Relaxed structures: LaIrSiP

In LaIrSiP, every Ir atom was replaced by Co or Rh. Each began in the structure of LaIrSiP, and the atoms and the lattice relaxed within its symmetry.

LaIrSiP (P4/nmm), relaxed in PBEsol (our DFT code):
{"group": "P4/nmm", "origin": 2, "cell": {"a": 4.111, "c": 9.185}, "sites": [["Ir", "2a", 0.25, 0.75, 0], ["La", "2c", 0.25, 0.25, 0.6973], ["P", "2c", 0.25, 0.25, 0.3733], ["Si", "2c", 0.25, 0.25, 0.1314]]}

LaIrSiP (P4/nmm), relaxed in LDA (Quantum ESPRESSO):
{"group": "P4/nmm", "origin": 2, "cell": {"a": 4.089, "c": 9.118}, "sites": [["Ir", "2a", 0.25, 0.75, 0], ["La", "2c", 0.25, 0.25, 0.6971], ["P", "2c", 0.25, 0.25, 0.3737], ["Si", "2c", 0.25, 0.25, 0.1315]]}

LaIrSiP (P4/nmm), relaxed in TM (VASP):
{"group": "P4/nmm", "origin": 2, "cell": {"a": 4.117, "c": 9.216}, "sites": [["Ir", "2a", 0.25, 0.75, 0], ["La", "2c", 0.25, 0.25, 0.7022], ["P", "2c", 0.25, 0.25, 0.3723], ["Si", "2c", 0.25, 0.25, 0.132]]}

LaIrSiP (P4/nmm), relaxed in HSE06 (our DFT code):
{"group": "P4/nmm", "origin": 2, "cell": {"a": 4.129, "c": 9.279}, "sites": [["Ir", "2a", 0.25, 0.75, 0], ["La", "2c", 0.25, 0.25, 0.6982], ["P", "2c", 0.25, 0.25, 0.3688], ["Si", "2c", 0.25, 0.25, 0.1285]]}

LaCoSiP (P4/nmm), spin-polarized, relaxed in PBEsol (our DFT code):
{"group": "P4/nmm", "origin": 2, "cell": {"a": 4.056, "c": 8.853}, "sites": [["Co", "2a", 0.25, 0.75, 0], ["La", "2c", 0.25, 0.25, 0.7029], ["P", "2c", 0.25, 0.25, 0.3686], ["Si", "2c", 0.25, 0.25, 0.115]]}

LaCoSiP (P4/nmm), spin-polarized, relaxed in HSE06 (our DFT code):
{"group": "P4/nmm", "origin": 2, "cell": {"a": 4.167, "c": 8.692}, "sites": [["Co", "2a", 0.25, 0.75, 0], ["La", "2c", 0.25, 0.25, 0.7041], ["P", "2c", 0.25, 0.25, 0.3586], ["Si", "2c", 0.25, 0.25, 0.1004]]}

LaRhSiP (P4/nmm), relaxed in PBEsol (our DFT code):
{"group": "P4/nmm", "origin": 2, "cell": {"a": 4.112, "c": 9.155}, "sites": [["La", "2c", 0.25, 0.25, 0.6948], ["P", "2c", 0.25, 0.25, 0.3724], ["Rh", "2a", 0.25, 0.75, 0], ["Si", "2c", 0.25, 0.25, 0.1287]]}

LaRhSiP (P4/nmm), relaxed in LDA (Quantum ESPRESSO):
{"group": "P4/nmm", "origin": 2, "cell": {"a": 4.088, "c": 9.085}, "sites": [["La", "2c", 0.25, 0.25, 0.6949], ["P", "2c", 0.25, 0.25, 0.3727], ["Rh", "2a", 0.25, 0.75, 0], ["Si", "2c", 0.25, 0.25, 0.1287]]}

LaRhSiP (P4/nmm), relaxed in TM (VASP):
{"group": "P4/nmm", "origin": 2, "cell": {"a": 4.123, "c": 9.187}, "sites": [["La", "2c", 0.25, 0.25, 0.7002], ["P", "2c", 0.25, 0.25, 0.3721], ["Rh", "2a", 0.25, 0.75, 0], ["Si", "2c", 0.25, 0.25, 0.1303]]}

LaRhSiP (P4/nmm), relaxed in HSE06 (our DFT code):
{"group": "P4/nmm", "origin": 2, "cell": {"a": 4.135, "c": 9.232}, "sites": [["La", "2c", 0.25, 0.25, 0.695], ["P", "2c", 0.25, 0.25, 0.3679], ["Rh", "2a", 0.25, 0.75, 0], ["Si", "2c", 0.25, 0.25, 0.1254]]}

LaCoSiP (P4/nmm), held on the lattice of LaIrSiP, spin-polarized, relaxed in r2SCAN (our DFT code):
{"group": "P4/nmm", "origin": 2, "cell": {"a": 4.149, "c": 9.31}, "sites": [["Co", "2a", 0.25, 0.75, 0], ["La", "2c", 0.25, 0.25, 0.7061], ["P", "2c", 0.25, 0.25, 0.3543], ["Si", "2c", 0.25, 0.25, 0.1072]]}

LaCoSiP (P4/nmm), held on the lattice of LaIrSiP, spin-polarized, relaxed in PBEsol (our DFT code):
{"group": "P4/nmm", "origin": 2, "cell": {"a": 4.111, "c": 9.185}, "sites": [["Co", "2a", 0.25, 0.75, 0], ["La", "2c", 0.25, 0.25, 0.7042], ["P", "2c", 0.25, 0.25, 0.361], ["Si", "2c", 0.25, 0.25, 0.1119]]}

LaCoSiP (P4/nmm), held on the lattice of LaIrSiP, spin-polarized, relaxed in HSE06 (our DFT code):
{"group": "P4/nmm", "origin": 2, "cell": {"a": 4.129, "c": 9.28}, "sites": [["Co", "2a", 0.25, 0.75, 0], ["La", "2c", 0.25, 0.25, 0.7133], ["P", "2c", 0.25, 0.25, 0.3485], ["Si", "2c", 0.25, 0.25, 0.1011]]}
